Relaxed structures: Sr2Cu6As5

One point defect at a time was put into Sr2Cu6As5: Cu vacancy (4-fold site); Cu-on-As antisite (site 2 of 3); Sr interstitial. The perfect cell has 26 atoms. Its lattice was held, and the atoms relaxed.

Sr2Cu6As5 (I4/mmm), relaxed in PBEsol:
{"group": "I4/mmm", "cell": {"a": 4.169, "c": 26.039}, "sites": [["As", "2a", 0, 0, 0], ["As", "4e", 0, 0, 0.2996], ["As", "4e", 0, 0, 0.4004], ["Cu", "4d", 0, 0.5, 0.25], ["Cu", "8g", 0, 0.5, 0.0506], ["Sr", "4e", 0, 0, 0.1482]]}

A neutral Cu vacancy (4-fold site) in Sr2Cu6As5 (I4/mmm), 26-atom cell, relaxed in r2SCAN:
{"group": "C222", "cell": {"a": 5.958, "b": 26.212, "c": 5.958}, "sites": [["As", "4k", 0.25, 0.25, 0.7489], ["As", "8l", 0.2446, 0.0487, 0.2551], ["As", "8l", 0.247, 0.3513, 0.2472], ["Cu", "2a", 0, 0, 0], ["Cu", "2b", 0, 0.5, 0], ["Cu", "2c", 0, 0.5, 0.5], ["Cu", "4g", 0, 0.1984, 0], ["Cu", "4g", 0, 0.3005, 0], ["Cu", "4h", 0, 0.198, 0.5], ["Cu", "4h", 0, 0.3013, 0.5], ["Sr", "8l", 0.249, 0.0991, 0.7489]]}

A neutral Cu vacancy (4-fold site) in Sr2Cu6As5 (I4/mmm), 26-atom cell, relaxed in PBEsol:
{"group": "C222", "cell": {"a": 5.896, "b": 26.039, "c": 5.896}, "sites": [["As", "4k", 0.25, 0.25, 0.751], ["As", "8l", 0.2411, 0.452, 0.2414], ["As", "8l", 0.2471, 0.1487, 0.2525], ["Cu", "2a", 0, 0, 0], ["Cu", "2c", 0, 0.5, 0.5], ["Cu", "2d", 0, 0, 0.5], ["Cu", "4g", 0, 0.1986, 0], ["Cu", "4g", 0, 0.3025, 0], ["Cu", "4h", 0, 0.1994, 0.5], ["Cu", "4h", 0, 0.3018, 0.5], ["Sr", "8l", 0.2496, 0.0993, 0.7496]]}

A neutral Cu-on-As antisite (site 2 of 3) in Sr2Cu6As5 (I4/mmm), 26-atom cell, relaxed in r2SCAN:
26
Lattice="4.213 4.213 0 4.213 -4.213 0 -2.1065 -2.1065 -13.1058" pbc="T T T"
As 2.107 -2.107 -13.087
Cu 2.1 -4.239 -11.774
Cu -0.026 -2.113 -11.774
Cu 4.239 -2.1 -11.774
Cu 2.113 0.026 -11.774
As 0 0 -10.507
As 4.213 0 -10.507
Sr 2.107 -2.107 -9.193
Sr 2.107 2.107 -9.176
As 0 0 -7.797
As 4.213 0 -7.783
Cu 4.34 -2.11 -6.562
Cu 6.323 -0.127 -6.562
Cu 2.103 0.127 -6.562
Cu 4.086 2.11 -6.562
As 2.107 -2.107 -5.323
Cu 2.107 2.107 -5.1
Sr 0 0 -3.892
Sr 4.213 0 -3.912
As 2.107 2.107 -2.736
As 2.107 -2.107 -2.582
Cu 4.283 -2.083 -1.349
Cu 6.296 -0.07 -1.349
Cu 2.13 0.07 -1.349
Cu 4.143 2.083 -1.349
As 0 0 -0.04

A neutral Cu-on-As antisite (site 2 of 3) in Sr2Cu6As5 (I4/mmm), 26-atom cell, relaxed in PBEsol:
26
Lattice="4.1691 4.1691 0 4.1691 -4.1691 0 -2.0846 -2.0846 -13.0193" pbc="T T T"
As 2.085 -2.085 -12.994
Cu 2.079 -4.2 -11.692
Cu -0.031 -2.09 -11.692
Cu 4.2 -2.079 -11.692
Cu 2.09 0.031 -11.692
As 0 0 -10.434
As 4.169 0 -10.432
Sr 2.085 -2.085 -9.13
Sr 2.085 2.085 -9.098
As 0 0 -7.749
As 4.169 0 -7.736
Cu 4.279 -2.088 -6.512
Cu 6.257 -0.109 -6.512
Cu 2.081 0.109 -6.512
Cu 4.06 2.088 -6.512
As 2.085 -2.085 -5.292
Cu 2.085 2.085 -5.064
Sr 0 0 -3.872
Sr 4.169 0 -3.893
As 2.085 2.085 -2.72
As 2.085 -2.085 -2.57
Cu 4.235 -2.057 -1.348
Cu 6.226 -0.066 -1.348
Cu 2.112 0.066 -1.348
Cu 4.103 2.057 -1.348
As 0 0 -0.054

A neutral Sr interstitial in Sr2Cu6As5 (I4/mmm), 26-atom cell, relaxed in r2SCAN:
{"group": "Cmmm", "cell": {"a": 5.958, "b": 26.212, "c": 5.958}, "sites": [["As", "2a", 0, 0, 0], ["As", "2c", 0, 0.5, 0.5], ["As", "4i", 0, 0.2937, 0], ["As", "4i", 0, 0.3888, 0], ["As", "4j", 0, 0.107, 0.5], ["As", "4j", 0, 0.2018, 0.5], ["Cu", "8m", 0.25, 0.25, 0.2572], ["Cu", "16r", 0.2178, 0.4451, 0.2173], ["Sr", "2d", 0, 0, 0.5], ["Sr", "4i", 0, 0.1513, 0], ["Sr", "4j", 0, 0.3494, 0.5]]}

A neutral Sr interstitial in Sr2Cu6As5 (I4/mmm), 26-atom cell, relaxed in PBEsol:
{"group": "Cmmm", "cell": {"a": 5.896, "b": 26.039, "c": 5.896}, "sites": [["As", "2a", 0, 0, 0], ["As", "2c", 0, 0.5, 0.5], ["As", "4i", 0, 0.2934, 0], ["As", "4i", 0, 0.3887, 0], ["As", "4j", 0, 0.1061, 0.5], ["As", "4j", 0, 0.2013, 0.5], ["Cu", "8m", 0.25, 0.25, 0.2589], ["Cu", "16r", 0.2201, 0.4447, 0.2196], ["Sr", "2d", 0, 0, 0.5], ["Sr", "4i", 0, 0.1513, 0], ["Sr", "4j", 0, 0.3494, 0.5]]}
